Relaxed point defects in Ca3PdN (Pm-3m)

Each is one defect in a periodic cell, named by the atoms that it adds and removes. Nearby atoms may have rearranged, and its site needn't be the most stable one. Unless it was free, the lattice is the bulk crystal's, which may come from another functional.

One interstitial H atom (Ca6HN2Pd2), relaxed in r2SCAN with the lattice free:
11
Lattice="-4.8183 0.0069 -4.7303 -0.0066 4.7779 -4.7303 0.0066 -4.7779 -4.7303" pbc="T T T"
Ca -4.774 -2.564 -11.375
H -1.881 -0.097 -9.373
Pd -0.08 -0.114 -9.373
Ca -2.739 2.173 -9.373
Ca -4.774 -2.564 -7.372
Ca -2.378 4.62 -7.083
N -2.365 -2.536 -7.007
N -2.372 2.242 -7.01
Ca -2.372 -0.158 -6.933
Pd -0.001 -0.141 -4.643
Ca -2.029 2.269 -4.643

One Pd vacancy (Ca30N10Pd9, net moment 0.2 μB), relaxed in r2SCAN:
49
Lattice="-4.7764 0 -9.5528 4.7764 -9.5528 0 -9.5528 -9.5528 -4.7764" pbc="T T T"
Ca -7.163 -14.342 -12.13
N -7.175 -16.731 -11.929
N -7.164 -11.96 -11.946
Ca -9.542 -11.938 -11.866
Ca -9.545 -7.175 -11.921
Ca -11.886 -9.548 -11.59
Ca -7.125 -12.137 -9.566
Ca -2.446 -11.823 -9.553
Pd -4.764 -9.568 -9.581
Ca -2.479 -7.39 -9.572
Ca -7.123 -7.152 -9.562
Ca -7.136 -16.401 -9.541
Pd -4.744 -14.314 -9.535
Pd -9.51 -9.553 -9.539
Pd -4.8 -4.758 -9.531
Ca -7.028 -9.567 -7.398
Ca -2.35 -4.779 -7.447
Ca -9.545 -11.969 -7.262
Ca -4.767 -16.662 -7.231
Ca -4.778 -12.034 -7.186
N -2.389 -11.911 -7.165
N -7.164 -7.194 -7.164
N -2.386 -7.174 -7.189
Ca -7.165 -4.776 -7.165
N -2.396 -2.374 -7.165
N -7.167 -11.932 -7.14
Ca -4.775 -7.072 -7.144
Ca -0.008 -7.137 -7.067
Ca -4.786 -2.444 -7.098
Ca -7.202 -14.327 -6.882
Ca -2.525 -9.538 -6.931
Pd -4.753 -14.348 -4.799
Ca -2.43 -11.954 -4.768
Ca -7.074 -11.716 -4.758
Pd -0.043 -9.552 -4.79
Ca -7.107 -7.283 -4.776
Ca -2.428 -6.968 -4.764
Pd -4.809 -4.791 -4.794
Pd 0 -4.776 -4.776
Ca -2.417 -2.704 -4.788
Pd -4.789 -9.538 -4.748
Ca 2.333 -9.558 -2.739
Ca -0.011 -7.167 -2.463
Ca -0.008 -11.931 -2.408
Ca -2.388 -9.553 -2.388
N 2.396 -7.179 -2.387
N -2.388 -7.146 -2.383
N -2.378 -2.374 -2.4
Ca -2.389 -4.764 -2.199
